Relaxed structures from a DFT study of SiH3(NMe2) adsorbed on Ge(100)-(2×1), with one H on each dimer atom

They can include metastable forms and reference structures, such as a clean host or a free molecule. Learned potentials proposed many of the starting structures, and made any amorphous part.

A slab (C2Ge56H33NSi), relaxed in r2SCAN+rVV10 with the first 32 atoms held:
93
Lattice="11.3135 0 0 0 11.3135 0 0 0 32" pbc="T T F"
H 3.677 0.849 5.007
H 9.331 0.846 5
H 4.808 1.98 5.007
H 10.467 1.982 5
H 0.846 3.674 5
H 6.505 3.677 5.007
H 1.982 4.811 5
H 7.637 4.808 5.007
H 3.674 6.503 5
H 9.334 6.505 5.007
H 4.811 7.639 5
H 10.465 7.637 5.007
H 0.849 9.334 5.007
H 6.503 9.331 5
H 1.98 10.465 5.007
H 7.639 10.467 5
Ge 2.828 0 5.937
Ge 8.485 0 5.937
Ge 0 2.828 5.937
Ge 5.657 2.828 5.937
Ge 2.828 5.657 5.937
Ge 8.485 5.657 5.937
Ge 0 8.485 5.937
Ge 5.657 8.485 5.937
Ge 1.414 1.414 7.352
Ge 7.071 1.414 7.352
Ge 4.243 4.243 7.352
Ge 9.899 4.243 7.352
Ge 1.414 7.071 7.352
Ge 7.071 7.071 7.352
Ge 4.243 9.899 7.352
Ge 9.899 9.899 7.352
Ge 11.292 0.024 8.757
Ge 8.509 2.807 8.757
Ge 2.805 2.851 8.759
Ge 0.023 5.634 8.759
Ge 5.634 5.678 8.758
Ge 2.85 8.461 8.757
Ge 8.464 8.506 8.758
Ge 5.678 11.292 8.758
Ge 4.242 1.414 10.084
Ge 7.072 4.243 10.082
Ge 9.9 7.07 10.084
Ge 1.414 9.899 10.081
Ge 9.906 1.421 10.253
Ge 1.414 4.242 10.258
Ge 4.236 7.063 10.253
Ge 7.071 9.899 10.251
Ge 5.657 2.831 11.443
Ge 8.486 5.654 11.445
Ge 0.002 8.485 11.443
Ge 2.828 11.311 11.444
Ge 8.492 0.005 11.702
Ge 0.004 2.832 11.727
Ge 2.823 5.652 11.725
Ge 5.652 8.478 11.7
Ge 1.504 1.327 13.012
Ge 6.998 1.497 12.988
Ge 4.326 4.153 13.011
Ge 9.816 4.334 13.017
Ge 7.145 6.988 12.991
Ge 1.322 7.153 13.01
Ge 9.982 9.824 12.991
Ge 4.159 9.968 12.991
Ge 5.152 0.503 14.239
Ge 8.995 7.974 14.244
Ge 3.396 2.261 14.255
Ge 7.946 3.361 14.261
Ge 6.185 5.131 14.263
Ge 10.757 6.218 14.27
Ge 2.299 9.011 14.262
Ge 0.532 10.775 14.262
H 0.699 3.453 15.408
H 2.489 5.325 15.445
H 5.527 0.13 15.684
H 3.068 2.59 15.72
H 8.305 2.973 15.707
H 5.815 5.517 15.705
H 11.112 5.882 15.727
H 8.614 8.355 15.686
H 2.682 8.638 15.705
H 0.148 11.144 15.707
C 0.434 3.26 16.45
H 10.656 3.342 16.536
H 0.712 2.221 16.681
Si 2.469 5.132 16.92
N 1.075 4.217 17.323
H 3.774 4.526 17.317
H 2.378 6.442 17.617
C 0.678 4.084 18.71
H 10.903 4.176 18.807
H 0.971 3.113 19.134
H 1.136 4.868 19.315

A slab (C2Ge56H33NSi), relaxed in r2SCAN+rVV10 with the first 32 atoms held:
93
Lattice="11.3135 0 0 0 11.3135 0 0 0 32" pbc="T T F"
H 3.677 0.849 5.007
H 9.331 0.846 5
H 4.808 1.98 5.007
H 10.467 1.982 5
H 0.846 3.674 5
H 6.505 3.677 5.007
H 1.982 4.811 5
H 7.637 4.808 5.007
H 3.674 6.503 5
H 9.334 6.505 5.007
H 4.811 7.639 5
H 10.465 7.637 5.007
H 0.849 9.334 5.007
H 6.503 9.331 5
H 1.98 10.465 5.007
H 7.639 10.467 5
Ge 2.828 0 5.937
Ge 8.485 0 5.937
Ge 0 2.828 5.937
Ge 5.657 2.828 5.937
Ge 2.828 5.657 5.937
Ge 8.485 5.657 5.937
Ge 0 8.485 5.937
Ge 5.657 8.485 5.937
Ge 1.414 1.414 7.352
Ge 7.071 1.414 7.352
Ge 4.243 4.243 7.352
Ge 9.899 4.243 7.352
Ge 1.414 7.071 7.352
Ge 7.071 7.071 7.352
Ge 4.243 9.899 7.352
Ge 9.899 9.899 7.352
Ge 11.29 0.021 8.758
Ge 8.507 2.805 8.758
Ge 2.808 2.85 8.758
Ge 0.022 5.635 8.757
Ge 5.635 5.678 8.758
Ge 2.851 8.463 8.757
Ge 8.463 8.508 8.758
Ge 5.679 11.292 8.758
Ge 4.245 1.415 10.085
Ge 7.069 4.24 10.083
Ge 9.9 7.072 10.081
Ge 1.414 9.898 10.082
Ge 9.896 1.411 10.254
Ge 1.415 4.243 10.253
Ge 4.243 7.071 10.253
Ge 7.071 9.901 10.255
Ge 2.829 -0.001 11.442
Ge 8.485 5.656 11.439
Ge 11.312 8.486 11.444
Ge 5.661 2.825 11.45
Ge 8.482 0 11.72
Ge 11.312 2.827 11.708
Ge 2.83 5.657 11.713
Ge 5.656 8.486 11.713
Ge 1.495 1.331 12.996
Ge 6.99 1.496 13.017
Ge 4.326 4.16 13.002
Ge 9.816 4.323 12.994
Ge 7.153 6.986 12.997
Ge 1.333 7.154 13
Ge 9.978 9.814 13.004
Ge 4.158 9.982 13.002
Ge 5.117 0.533 14.261
Ge 3.354 2.298 14.259
Ge 7.958 3.365 14.263
Ge 6.19 5.126 14.261
Ge 10.785 6.182 14.254
Ge 9.021 7.943 14.251
Ge 2.294 9.018 14.262
Ge 0.528 10.783 14.253
H 8.374 11.238 15.456
H 5.468 0.151 15.711
H 2.973 2.673 15.702
H 8.352 3.008 15.706
H 5.814 5.508 15.704
H 11.158 5.805 15.699
H 8.639 8.297 15.697
H 2.669 8.643 15.707
H 0.145 11.169 15.69
Si 8.127 11.133 16.934
H 7.246 9.957 17.141
H 7.457 1.08 17.342
H 11.04 9.518 17.49
H 11.274 0.804 17.731
H 9.455 8.844 17.91
N 9.515 10.939 17.917
C 10.152 9.656 18.126
H 9.8 1.688 18.159
C 10.339 0.751 18.307
H 10.474 9.558 19.169
H 10.608 0.677 19.368

A slab (C2Ge56H33NSi), relaxed in r2SCAN+rVV10 with the first 32 atoms held:
93
Lattice="11.3135 0 0 0 11.3135 0 0 0 32" pbc="T T F"
H 3.677 0.849 5.007
H 9.331 0.846 5
H 4.808 1.98 5.007
H 10.467 1.982 5
H 0.846 3.674 5
H 6.505 3.677 5.007
H 1.982 4.811 5
H 7.637 4.808 5.007
H 3.674 6.503 5
H 9.334 6.505 5.007
H 4.811 7.639 5
H 10.465 7.637 5.007
H 0.849 9.334 5.007
H 6.503 9.331 5
H 1.98 10.465 5.007
H 7.639 10.467 5
Ge 2.828 0 5.937
Ge 8.485 0 5.937
Ge 0 2.828 5.937
Ge 5.657 2.828 5.937
Ge 2.828 5.657 5.937
Ge 8.485 5.657 5.937
Ge 0 8.485 5.937
Ge 5.657 8.485 5.937
Ge 1.414 1.414 7.352
Ge 7.071 1.414 7.352
Ge 4.243 4.243 7.352
Ge 9.899 4.243 7.352
Ge 1.414 7.071 7.352
Ge 7.071 7.071 7.352
Ge 4.243 9.899 7.352
Ge 9.899 9.899 7.352
Ge 11.291 0.021 8.758
Ge 8.507 2.806 8.757
Ge 2.806 2.852 8.758
Ge 0.022 5.635 8.758
Ge 5.633 5.68 8.758
Ge 2.85 8.463 8.758
Ge 8.463 8.507 8.758
Ge 5.679 11.291 8.758
Ge 4.243 1.415 10.082
Ge 7.069 4.242 10.081
Ge 9.9 7.072 10.084
Ge 1.412 9.896 10.084
Ge 9.898 1.413 10.252
Ge 1.417 4.246 10.254
Ge 4.24 7.071 10.255
Ge 7.071 9.898 10.254
Ge 2.828 0 11.44
Ge 5.655 2.83 11.444
Ge 8.482 5.657 11.44
Ge 0.003 8.481 11.451
Ge 0 2.829 11.707
Ge 2.828 5.66 11.721
Ge 5.655 8.485 11.713
Ge 8.485 11.312 11.714
Ge 1.495 1.333 12.994
Ge 6.987 1.495 13
Ge 4.327 4.163 13.004
Ge 9.816 4.325 12.992
Ge 7.153 6.988 13.001
Ge 1.332 7.152 13.018
Ge 9.981 9.815 13.003
Ge 4.159 9.984 13
Ge 5.121 0.534 14.261
Ge 3.356 2.3 14.251
Ge 7.959 3.356 14.254
Ge 6.196 5.119 14.258
Ge 10.774 6.182 14.261
Ge 9.014 7.952 14.261
Ge 2.296 9.025 14.261
Ge 0.529 10.788 14.259
H 2.877 5.777 15.438
H 5.496 0.159 15.706
H 2.967 2.683 15.687
H 8.339 2.981 15.698
H 5.838 5.492 15.706
H 11.127 5.785 15.704
H 8.635 8.327 15.705
H 2.684 8.677 15.709
H 0.155 11.169 15.703
Si 2.926 6.01 16.921
H 4.135 6.828 17.191
H 1.684 6.741 17.276
H 1.767 2.901 17.618
H 4.376 3.014 17.583
N 3.004 4.607 17.898
H 0.92 4.407 18.011
H 5.097 4.578 18.001
C 1.824 3.827 18.209
C 4.246 3.922 18.19
H 4.276 3.622 19.245
H 1.821 3.545 19.268
